Relaxed structures from a DFT study of Cl substituting for Si at the Σ5 (210)[001] symmetric tilt grain boundary in fluorite NiSi2

They can include metastable forms and reference structures, such as a clean host or a free molecule. Learned potentials proposed many of the starting structures, and made any amorphous part.

A periodic cell (ClNi84Si167), relaxed in r2SCAN with the first 42 atoms held:
252
Lattice="10.7722 0 0 5.3861 12.0437 0 0 0 25.7388" pbc="T T T"
Si 12.147 4.046 0.102
Si 4.014 4.057 0.12
Ni 2.696 5.966 0.09
Si 9.455 10.068 0.102
Si 12.093 10.079 0.12
Ni 10.775 11.988 0.09
Si 9.263 4.115 0.163
Si 6.57 10.136 0.163
Si 6.797 3.93 0.279
Si 14.876 9.952 0.279
Ni 10.621 0.058 0.409
Ni 7.928 6.08 0.409
Si 1.195 1.73 1.262
Si 4.316 1.717 1.298
Si 9.155 1.817 1.287
Si 12.395 7.739 1.298
Si 6.462 7.84 1.287
Si 9.274 7.751 1.262
Ni 6.696 1.787 1.36
Ni 4.003 7.809 1.36
Ni 10.716 3.628 1.915
Ni 8.023 9.65 1.915
Ni 5.268 3.761 1.99
Ni 13.347 9.783 1.99
Si 3.988 5.501 23.761
Si 6.817 5.533 23.784
Si 9.336 5.643 23.813
Si 12.13 5.596 23.805
Si 12.068 11.523 23.761
Si 9.437 11.618 23.805
Si 14.896 11.555 23.784
Si 6.643 11.665 23.813
Ni 5.478 3.757 24.126
Ni 10.667 3.772 24.136
Ni 7.974 9.794 24.136
Ni 13.557 9.779 24.126
Si 9.615 1.795 24.716
Si 6.922 7.817 24.716
Si 6.573 1.77 24.83
Si 3.88 7.792 24.83
Si 2.765 2.062 25.245
Si 10.844 8.084 25.245
Si 12.143 5.439 2.291
Si 9.373 5.469 2.349
Si 3.983 5.637 2.275
Si 9.45 11.459 2.306
Si 12.063 11.659 2.286
Si 6.72 5.468 2.414
Si 6.676 11.487 2.358
Si 14.803 11.488 2.421
Ni 2.701 1.197 3.011
Ni 10.788 7.226 2.992
Ni 8.156 1.201 3.214
Ni 5.452 7.23 3.212
Si 1.337 2.989 3.641
Si 6.72 2.976 3.58
Si 9.429 9.024 3.619
Si 14.793 9.007 3.592
Si 4.018 3.006 3.682
Si 9.455 2.995 3.728
Si 6.75 9.033 3.712
Si 12.093 9.039 3.688
Ni 2.659 4.849 4.122
Ni 10.742 10.873 4.144
Ni 8.104 4.823 4.181
Ni 5.403 10.848 4.198
Si 1.386 0.564 4.83
Si 4.027 0.585 4.824
Si 9.468 6.593 4.799
Si 12.116 6.618 4.794
Si 6.746 0.553 4.872
Si 9.456 0.559 4.908
Si 4.028 6.584 4.857
Si 6.771 6.578 4.876
Ni 8.144 8.391 5.437
Ni 5.4 2.345 5.463
Ni 10.828 2.346 5.497
Ni 13.458 8.387 5.483
Si 4.044 4.178 5.939
Si 6.752 4.15 5.968
Si 9.455 4.165 5.982
Si 12.157 4.184 5.966
Si 6.763 10.194 5.991
Si 9.458 10.213 5.986
Si 12.112 10.221 5.988
Si 14.821 10.191 5.997
Ni 5.38 5.93 6.642
Ni 10.808 5.965 6.579
Ni 8.103 11.976 6.63
Ni 13.473 11.967 6.679
Si 6.742 7.743 7.165
Si 9.475 7.757 7.18
Si 1.369 1.704 7.258
Si 4.09 1.708 7.263
Si 6.741 1.718 7.281
Si 9.458 1.711 7.29
Si 4.053 7.748 7.263
Si 12.142 7.756 7.279
Ni 2.741 3.516 7.69
Ni 8.115 3.533 7.742
Ni 5.423 9.565 7.748
Ni 10.787 9.585 7.766
Si 12.212 5.33 8.316
Si 6.734 5.247 8.391
Si 4.043 5.29 8.439
Si 9.485 5.279 8.355
Si 6.766 11.352 8.42
Si 9.429 11.358 8.43
Si 12.162 11.323 8.496
Si 14.817 11.31 8.469
Ni 8.095 7.101 8.89
Ni 10.793 1.045 9.059
Ni 5.402 1.057 9.083
Ni 13.495 7.114 9.066
Si 1.387 2.903 9.513
Si 6.781 8.927 9.508
Si 9.407 8.961 9.535
Si 4.021 2.903 9.591
Si 6.797 2.87 9.639
Si 9.492 2.922 9.637
Si 4.088 8.917 9.632
Si 12.117 8.95 9.64
Ni 10.951 4.728 10.055
Ni 5.367 4.647 10.192
Ni 8.089 10.733 10.245
Ni 13.51 10.683 10.269
Si 6.643 6.471 10.536
Si 9.616 6.511 10.478
Si 1.295 0.458 10.927
Si 4.087 0.478 10.902
Si 4.006 6.379 10.938
Si 12.185 6.508 10.893
Si 6.674 0.321 10.958
Si 9.576 0.265 10.987
Ni 8.172 2.042 11.249
Ni 2.623 2.235 11.263
Ni 5.515 8.198 11.266
Ni 10.651 8.253 11.27
Cl 8.286 5.26 11.755
Si 6.553 10.176 11.836
Si 12.278 4.245 11.909
Si 9.57 10.233 11.978
Si 5.298 3.965 12.368
Si 13.384 9.934 12.371
Si 6.662 1.952 12.936
Ni 5.35 0.029 12.985
Si 9.634 1.892 12.97
Si 4.064 1.967 13.001
Ni 13.484 6.074 12.974
Si 4.034 7.984 12.981
Si 12.121 7.955 12.998
Si 1.246 2.091 13.114
Si 6.821 7.956 13.13
Si 9.425 8.115 13.238
Ni 5.577 11.877 13.216
Ni 8.174 6.162 13.794
Si 14.924 10.319 14.146
Si 3.727 4.302 14.175
Si 6.776 4.343 14.228
Ni 12.054 4.259 14.169
Si 7.021 10.178 14.165
Ni 9.456 10.233 14.245
Si 11.868 10.338 14.18
Si 9.672 4.314 14.272
Ni 8.145 2.465 14.684
Ni 2.761 2.275 14.84
Ni 10.961 8.324 14.92
Ni 5.361 8.456 14.859
Si 6.711 0.632 15.14
Si 4.07 0.386 15.156
Si 9.49 0.594 15.16
Si 12.183 6.402 15.177
Si 3.985 6.609 15.204
Si 1.341 0.543 15.269
Si 6.674 6.633 15.41
Si 9.537 6.636 15.496
Ni 5.292 4.816 15.946
Ni 13.454 10.921 15.885
Ni 7.991 10.835 16.096
Ni 10.776 4.814 16.196
Si 1.372 3.021 16.503
Si 6.729 3.032 16.482
Si 9.441 9.072 16.49
Si 4.013 2.993 16.574
Si 9.402 3.035 16.557
Si 6.697 9.044 16.642
Si 12.179 9.083 16.607
Si 14.78 9.096 16.561
Ni 5.413 1.181 16.978
Ni 10.734 1.196 17.04
Ni 13.491 7.212 17.05
Ni 8.055 7.243 17.175
Si 6.682 5.449 17.73
Si 9.428 11.487 17.739
Si 12.123 11.475 17.704
Si 14.77 11.487 17.713
Si 4.019 5.429 17.752
Si 9.395 5.463 17.822
Si 12.155 5.464 17.82
Si 6.681 11.484 17.771
Ni 8.013 3.65 18.335
Ni 2.7 3.634 18.401
Ni 5.315 9.689 18.398
Ni 10.777 9.691 18.372
Si 1.319 1.843 18.863
Si 4.06 1.814 18.858
Si 6.695 1.812 18.856
Si 9.393 1.834 18.86
Si 4.016 7.84 18.895
Si 12.117 7.85 18.883
Si 6.692 7.876 18.936
Si 9.425 7.889 18.928
Ni 8.049 0.047 19.513
Ni 2.689 0.074 19.531
Ni 5.36 6.064 19.531
Ni 10.772 6.099 19.586
Si 6.702 4.27 20.132
Si 9.404 4.293 20.116
Si 6.72 10.327 20.13
Si 4.025 4.256 20.182
Si 12.108 4.275 20.169
Si 9.415 10.309 20.158
Si 12.1 10.292 20.173
Si 14.767 10.308 20.153
Ni 5.38 2.423 20.644
Ni 10.73 2.455 20.623
Ni 8.05 8.5 20.668
Ni 13.446 8.455 20.655
Si 1.343 0.711 21.333
Si 6.726 0.651 21.317
Si 9.391 0.671 21.3
Si 4.024 6.673 21.323
Si 6.711 6.695 21.312
Si 4.003 0.684 21.367
Si 9.417 6.737 21.358
Si 12.09 6.707 21.392
Ni 8.068 4.927 21.895
Ni 5.374 10.961 21.902
Ni 2.675 4.904 21.958
Ni 10.753 10.934 21.953
Si 6.744 3.059 22.428
Si 9.39 3.101 22.413
Si 6.691 9.134 22.427
Si 14.826 9.087 22.432
Si 4.043 3.05 22.512
Si 12.073 3.085 22.508
Si 9.39 9.117 22.525
Si 12.113 9.08 22.52
Ni 2.653 1.311 23.134
Ni 8.069 1.271 23.116
Ni 5.373 7.293 23.116
Ni 10.732 7.335 23.146

A periodic cell (ClNi84Si167), relaxed in r2SCAN with the first 42 atoms held:
252
Lattice="10.7722 0 0 5.3861 12.0437 0 0 0 25.7388" pbc="T T T"
Si 12.147 4.046 0.102
Si 4.014 4.057 0.12
Ni 2.696 5.966 0.09
Si 9.455 10.068 0.102
Si 12.093 10.079 0.12
Ni 10.775 11.988 0.09
Si 9.263 4.115 0.163
Si 6.57 10.136 0.163
Si 6.797 3.93 0.279
Si 14.876 9.952 0.279
Ni 10.621 0.058 0.409
Ni 7.928 6.08 0.409
Si 1.195 1.73 1.262
Si 4.316 1.717 1.298
Si 9.155 1.817 1.287
Si 12.395 7.739 1.298
Si 6.462 7.84 1.287
Si 9.274 7.751 1.262
Ni 6.696 1.787 1.36
Ni 4.003 7.809 1.36
Ni 10.716 3.628 1.915
Ni 8.023 9.65 1.915
Ni 5.268 3.761 1.99
Ni 13.347 9.783 1.99
Si 3.988 5.501 23.761
Si 6.817 5.533 23.784
Si 9.336 5.643 23.813
Si 12.13 5.596 23.805
Si 12.068 11.523 23.761
Si 9.437 11.618 23.805
Si 14.896 11.555 23.784
Si 6.643 11.665 23.813
Ni 5.478 3.757 24.126
Ni 10.667 3.772 24.136
Ni 7.974 9.794 24.136
Ni 13.557 9.779 24.126
Si 9.615 1.795 24.716
Si 6.922 7.817 24.716
Si 6.573 1.77 24.83
Si 3.88 7.792 24.83
Si 2.765 2.062 25.245
Si 10.844 8.084 25.245
Si 12.134 5.444 2.294
Si 3.978 5.638 2.281
Si 9.443 11.463 2.305
Si 12.059 11.66 2.286
Si 6.715 5.473 2.415
Si 9.369 5.47 2.35
Si 6.675 11.49 2.356
Si 14.796 11.495 2.417
Ni 2.696 1.203 3.012
Ni 10.776 7.23 3.005
Ni 8.146 1.213 3.214
Ni 5.45 7.239 3.211
Si 6.709 2.984 3.588
Si 12.104 2.998 3.642
Si 9.418 9.034 3.629
Si 14.788 9.013 3.591
Si 4.002 3.022 3.682
Si 9.447 3.009 3.726
Si 6.744 9.044 3.715
Si 12.079 9.052 3.683
Ni 2.645 4.859 4.125
Ni 10.73 10.887 4.144
Ni 8.097 4.835 4.184
Ni 5.397 10.86 4.193
Si 1.377 0.578 4.831
Si 4.011 0.598 4.833
Si 4.014 6.596 4.848
Si 9.452 6.608 4.815
Si 12.096 6.622 4.814
Si 6.723 0.575 4.867
Si 9.449 0.572 4.897
Si 6.764 6.595 4.877
Ni 5.368 2.369 5.475
Ni 10.823 2.365 5.493
Ni 8.13 8.412 5.455
Ni 13.441 8.401 5.471
Si 4.01 4.201 5.958
Si 6.735 4.166 5.962
Si 9.444 4.186 5.988
Si 12.134 4.213 5.975
Si 6.743 10.217 5.999
Si 9.443 10.24 5.995
Si 12.094 10.235 5.983
Si 14.801 10.208 5.981
Ni 5.365 5.949 6.627
Ni 10.782 5.982 6.616
Ni 8.084 12 6.645
Ni 13.451 11.983 6.666
Si 4.025 7.757 7.246
Si 6.716 7.771 7.177
Si 9.457 7.79 7.204
Si 1.357 1.738 7.266
Si 6.714 1.737 7.273
Si 9.443 1.719 7.251
Si 4.048 1.755 7.279
Si 12.112 7.787 7.268
Ni 8.105 3.543 7.74
Ni 2.694 3.578 7.731
Ni 5.384 9.586 7.747
Ni 10.772 9.62 7.774
Si 4.027 5.336 8.447
Si 6.716 5.267 8.357
Si 9.458 5.333 8.392
Si 12.129 5.354 8.403
Si 6.75 11.369 8.436
Si 9.409 11.387 8.454
Si 12.121 11.38 8.488
Si 14.785 11.352 8.461
Ni 8.072 7.127 8.911
Ni 10.774 1.073 9.048
Ni 13.451 7.138 9.045
Ni 5.369 1.116 9.08
Si 1.357 2.927 9.539
Si 6.731 8.954 9.529
Si 6.745 2.938 9.616
Si 9.451 2.912 9.557
Si 4.005 2.959 9.621
Si 9.407 8.962 9.558
Si 12.096 8.996 9.64
Si 14.739 9.003 9.552
Ni 5.379 4.713 10.208
Ni 10.827 4.692 10.198
Ni 8.073 10.729 10.259
Ni 13.453 10.776 10.266
Si 6.599 6.547 10.488
Si 9.381 6.456 10.704
Si 9.474 0.429 10.942
Si 1.25 0.463 10.935
Si 4.083 0.468 10.919
Si 6.687 0.453 10.944
Si 3.979 6.446 10.915
Si 12.156 6.497 10.864
Ni 10.68 8.222 11.249
Ni 5.289 8.372 11.17
Ni 2.606 2.226 11.261
Ni 8.138 2.302 11.271
Si 9.122 4.363 11.822
Si 6.425 10.28 11.873
Si 12.267 4.215 11.951
Si 9.539 10.174 11.982
Si 5.358 3.974 12.37
Si 13.366 9.997 12.375
Cl 6.893 7.193 12.502
Ni 13.443 6.034 12.92
Ni 5.352 0.025 12.986
Si 4.08 1.974 12.986
Si 6.69 1.963 12.997
Si 9.53 1.954 13.034
Si 3.952 8.009 12.995
Si 12.163 7.96 13.003
Si 1.3 2.083 13.16
Si 9.608 7.973 13.25
Ni 0.082 0.047 13.265
Ni 8.396 5.919 13.684
Si 9.795 4.146 14.141
Si 6.955 10.116 14.147
Si 14.953 10.326 14.143
Ni 12.179 4.208 14.231
Si 3.781 4.307 14.176
Si 6.886 4.286 14.206
Ni 9.426 10.119 14.214
Si 11.849 10.323 14.187
Ni 8.11 2.368 14.809
Ni 2.825 2.232 14.861
Ni 5.365 8.45 14.861
Ni 11.042 8.296 14.951
Si 4.095 0.336 15.137
Si 6.697 0.562 15.19
Si 9.481 0.556 15.231
Si 12.236 6.355 15.184
Si 4.056 6.604 15.214
Si 1.358 0.499 15.259
Si 6.792 6.619 15.373
Si 9.544 6.617 15.468
Ni 5.355 4.796 15.925
Ni 13.463 10.87 15.909
Ni 10.75 4.769 16.127
Ni 8.014 10.805 16.071
Si 1.4 2.998 16.488
Si 6.729 3.012 16.529
Si 9.472 9.04 16.479
Si 4.056 2.983 16.581
Si 9.411 2.99 16.598
Si 6.718 9.002 16.607
Si 12.219 9.046 16.647
Si 14.798 9.044 16.565
Ni 5.408 1.145 17.013
Ni 10.778 1.168 17.059
Ni 13.509 7.15 17.066
Ni 8.097 7.224 17.184
Si 4.057 5.395 17.74
Si 6.714 5.438 17.71
Si 12.135 11.449 17.717
Si 9.425 11.45 17.742
Si 14.797 11.458 17.715
Si 9.414 5.425 17.798
Si 12.145 5.418 17.788
Si 6.715 11.448 17.765
Ni 2.712 3.615 18.392
Ni 8.027 3.63 18.369
Ni 5.337 9.662 18.39
Ni 10.789 9.667 18.379
Si 1.342 1.817 18.872
Si 4.062 1.786 18.865
Si 6.706 1.792 18.869
Si 9.418 1.813 18.869
Si 4.033 7.813 18.89
Si 12.132 7.813 18.885
Si 6.717 7.855 18.929
Si 9.443 7.866 18.932
Ni 2.699 0.043 19.544
Ni 8.069 0.03 19.513
Ni 5.387 6.042 19.523
Ni 10.782 6.064 19.571
Si 6.717 4.255 20.146
Si 9.412 4.276 20.129
Si 6.725 10.303 20.131
Si 14.786 10.288 20.15
Si 4.034 4.247 20.174
Si 12.124 4.256 20.165
Si 9.428 10.286 20.163
Si 12.112 10.278 20.175
Ni 5.381 2.41 20.646
Ni 10.746 2.441 20.63
Ni 13.459 8.44 20.652
Ni 8.062 8.48 20.675
Si 6.735 0.64 21.314
Si 1.352 0.694 21.335
Si 9.402 0.658 21.305
Si 4.039 6.659 21.315
Si 6.72 6.68 21.311
Si 4.009 0.671 21.369
Si 9.428 6.716 21.35
Si 12.097 6.692 21.384
Ni 8.076 4.918 21.911
Ni 5.38 10.948 21.908
Ni 2.684 4.897 21.957
Ni 10.762 10.925 21.955
Si 6.745 3.053 22.43
Si 9.399 3.091 22.414
Si 6.699 9.123 22.427
Si 14.827 9.079 22.434
Si 4.047 3.045 22.512
Si 12.079 3.082 22.511
Si 9.393 9.113 22.527
Si 12.123 9.072 22.517
Ni 2.656 1.309 23.136
Ni 8.071 1.267 23.114
Ni 5.376 7.288 23.113
Ni 10.737 7.332 23.14

A periodic cell (ClNi84Si167), relaxed in r2SCAN with the first 42 atoms held:
252
Lattice="10.7722 0 0 5.3861 12.0437 0 0 0 25.7388" pbc="T T T"
Si 12.147 4.046 0.102
Si 4.014 4.057 0.12
Ni 2.696 5.966 0.09
Si 9.455 10.068 0.102
Si 12.093 10.079 0.12
Ni 10.775 11.988 0.09
Si 9.263 4.115 0.163
Si 6.57 10.136 0.163
Si 6.797 3.93 0.279
Si 14.876 9.952 0.279
Ni 10.621 0.058 0.409
Ni 7.928 6.08 0.409
Si 1.195 1.73 1.262
Si 4.316 1.717 1.298
Si 9.155 1.817 1.287
Si 12.395 7.739 1.298
Si 6.462 7.84 1.287
Si 9.274 7.751 1.262
Ni 6.696 1.787 1.36
Ni 4.003 7.809 1.36
Ni 10.716 3.628 1.915
Ni 8.023 9.65 1.915
Ni 5.268 3.761 1.99
Ni 13.347 9.783 1.99
Si 3.988 5.501 23.761
Si 6.817 5.533 23.784
Si 9.336 5.643 23.813
Si 12.13 5.596 23.805
Si 12.068 11.523 23.761
Si 9.437 11.618 23.805
Si 14.896 11.555 23.784
Si 6.643 11.665 23.813
Ni 5.478 3.757 24.126
Ni 10.667 3.772 24.136
Ni 7.974 9.794 24.136
Ni 13.557 9.779 24.126
Si 9.615 1.795 24.716
Si 6.922 7.817 24.716
Si 6.573 1.77 24.83
Si 3.88 7.792 24.83
Si 2.765 2.062 25.245
Si 10.844 8.084 25.245
Si 12.136 5.443 2.302
Si 3.981 5.64 2.286
Si 9.442 11.468 2.304
Si 12.062 11.664 2.291
Si 6.718 5.474 2.416
Si 9.37 5.472 2.351
Si 6.678 11.495 2.356
Si 14.796 11.497 2.421
Ni 2.696 1.209 3.013
Ni 10.776 7.231 3.007
Ni 8.152 1.221 3.221
Ni 5.456 7.244 3.204
Si 6.709 2.99 3.594
Si 12.11 3.007 3.647
Si 9.423 9.039 3.635
Si 14.795 9.021 3.585
Si 4.003 3.028 3.688
Si 9.456 3.015 3.736
Si 6.75 9.047 3.723
Si 12.074 9.061 3.676
Ni 2.65 4.866 4.142
Ni 10.729 10.899 4.147
Ni 8.1 4.839 4.191
Ni 5.406 10.867 4.195
Si 1.382 0.588 4.837
Si 4.008 0.61 4.838
Si 4.017 6.615 4.841
Si 9.455 6.613 4.821
Si 12.1 6.634 4.818
Si 6.726 0.586 4.871
Si 9.464 0.584 4.902
Si 6.775 6.611 4.87
Ni 13.444 8.422 5.45
Ni 5.361 2.379 5.482
Ni 10.841 2.377 5.509
Ni 8.14 8.418 5.476
Si 4.016 4.215 5.98
Si 6.729 4.184 5.971
Si 9.452 4.195 5.993
Si 12.149 4.22 6.003
Si 6.755 10.233 6.003
Si 14.811 10.216 5.984
Si 9.442 10.264 5.994
Si 12.107 10.253 5.98
Ni 5.374 5.981 6.61
Ni 10.786 5.992 6.623
Ni 8.084 12.024 6.657
Ni 13.471 11.998 6.671
Si 4.032 7.792 7.225
Si 6.728 7.775 7.196
Si 9.478 7.805 7.222
Si 12.118 7.813 7.242
Si 6.716 1.738 7.259
Si 9.455 1.732 7.261
Si 1.368 1.763 7.296
Si 4.055 1.774 7.31
Ni 8.095 3.553 7.73
Ni 5.399 9.597 7.745
Ni 2.712 3.605 7.799
Ni 10.785 9.646 7.756
Si 4.064 5.376 8.435
Si 6.753 5.358 8.353
Si 9.432 5.353 8.387
Si 12.12 5.379 8.417
Si 6.744 11.392 8.444
Si 9.425 11.41 8.454
Si 12.15 11.381 8.496
Si 14.809 11.355 8.468
Ni 8.097 7.158 8.947
Ni 13.457 7.177 8.999
Ni 5.398 1.111 9.097
Ni 10.776 1.1 9.091
Si 9.417 2.906 9.549
Si 6.755 8.979 9.519
Si 9.418 9.005 9.533
Si 1.366 2.95 9.596
Si 6.74 2.924 9.564
Si 4.058 8.974 9.622
Si 12.108 9.01 9.628
Si 4.064 2.998 9.69
Ni 5.479 4.772 10.13
Ni 10.746 4.719 10.19
Ni 8.085 10.781 10.252
Ni 13.495 10.761 10.262
Si 4.018 6.509 10.794
Si 6.798 6.519 10.776
Si 9.335 6.511 10.825
Si 12.136 6.533 10.798
Si 6.698 0.42 10.97
Si 9.477 0.42 10.972
Si 1.287 0.506 10.962
Si 4.098 0.51 10.953
Ni 10.667 8.256 11.229
Ni 2.658 2.274 11.314
Ni 8.091 2.334 11.327
Ni 5.477 8.277 11.258
Si 12.237 4.223 11.915
Si 6.845 4.266 11.897
Si 9.33 4.271 11.894
Si 6.562 10.226 11.857
Si 9.555 10.205 11.964
Si 13.377 9.982 12.36
Ni 13.365 6.093 12.722
Ni 10.766 11.947 12.933
Si 9.594 1.882 13.041
Si 6.859 7.875 13.049
Si 3.969 8.014 12.963
Si 12.133 7.98 12.955
Si 4.157 1.974 13.075
Si 6.564 1.972 13.058
Si 1.272 2.054 13.161
Si 9.376 8.036 13.155
Ni 5.514 11.943 13.21
Cl 4.327 4.847 13.269
Ni 8.181 5.937 13.454
Si 14.936 10.291 14.128
Si 9.617 4.18 14.239
Ni 11.981 4.167 14.158
Si 6.984 10.165 14.166
Si 11.854 10.267 14.182
Si 6.886 4.218 14.299
Ni 9.461 10.143 14.251
Ni 8.146 2.333 14.8
Ni 5.405 8.402 14.796
Ni 2.773 2.143 14.874
Ni 10.94 8.211 14.864
Si 4.124 0.312 15.081
Si 12.264 6.327 15.113
Si 6.699 0.528 15.184
Si 9.488 0.506 15.234
Si 1.318 0.485 15.269
Si 6.775 6.572 15.295
Si 9.469 6.543 15.351
Si 4.061 6.576 15.358
Ni 13.454 10.807 15.894
Ni 5.487 4.812 16.034
Ni 10.735 4.774 16.121
Ni 8.007 10.806 16.073
Si 1.401 2.997 16.457
Si 4.05 3.022 16.494
Si 4.029 9.002 16.541
Si 9.474 9.031 16.462
Si 6.753 2.964 16.575
Si 9.421 2.971 16.624
Si 6.707 9.003 16.607
Si 12.15 8.988 16.586
Ni 5.402 1.126 17.002
Ni 10.754 1.142 17.072
Ni 8.088 7.213 17.107
Ni 13.482 7.185 17.125
Si 4.056 5.385 17.727
Si 9.424 11.445 17.742
Si 12.129 11.422 17.707
Si 14.774 11.428 17.715
Si 6.762 5.425 17.785
Si 9.407 5.424 17.794
Si 12.131 5.426 17.777
Si 6.71 11.441 17.774
Ni 2.698 3.622 18.378
Ni 8.061 3.601 18.408
Ni 5.334 9.639 18.375
Ni 10.783 9.656 18.37
Si 4.054 1.803 18.824
Si 1.343 1.82 18.867
Si 6.7 1.774 18.87
Si 9.425 1.787 18.894
Si 4.025 7.812 18.921
Si 6.713 7.828 18.899
Si 12.116 7.823 18.903
Si 9.431 7.857 18.893
Ni 2.699 0.049 19.541
Ni 8.059 0.014 19.513
Ni 5.375 6.038 19.54
Ni 10.765 6.066 19.569
Si 6.713 4.247 20.148
Si 9.428 4.268 20.145
Si 6.724 10.304 20.119
Si 14.783 10.272 20.143
Si 4.021 4.236 20.168
Si 12.121 4.256 20.155
Si 9.423 10.287 20.151
Si 12.103 10.263 20.169
Ni 5.374 2.404 20.637
Ni 10.76 2.433 20.643
Ni 8.055 8.471 20.642
Ni 13.45 8.44 20.674
Si 6.729 0.634 21.312
Si 1.359 0.69 21.339
Si 9.401 0.653 21.301
Si 4.034 6.658 21.325
Si 6.715 6.679 21.317
Si 9.421 6.716 21.349
Si 4.006 0.669 21.362
Si 12.087 6.691 21.38
Ni 8.072 4.915 21.911
Ni 5.38 10.942 21.897
Ni 2.677 4.897 21.955
Ni 10.755 10.92 21.951
Si 6.741 3.047 22.428
Si 9.399 3.087 22.416
Si 6.701 9.118 22.417
Si 14.828 9.078 22.439
Si 4.045 3.045 22.506
Si 12.084 3.08 22.515
Si 9.387 9.107 22.514
Si 12.116 9.072 22.523
Ni 2.661 1.307 23.138
Ni 8.07 1.265 23.112
Ni 5.378 7.289 23.119
Ni 10.732 7.33 23.14
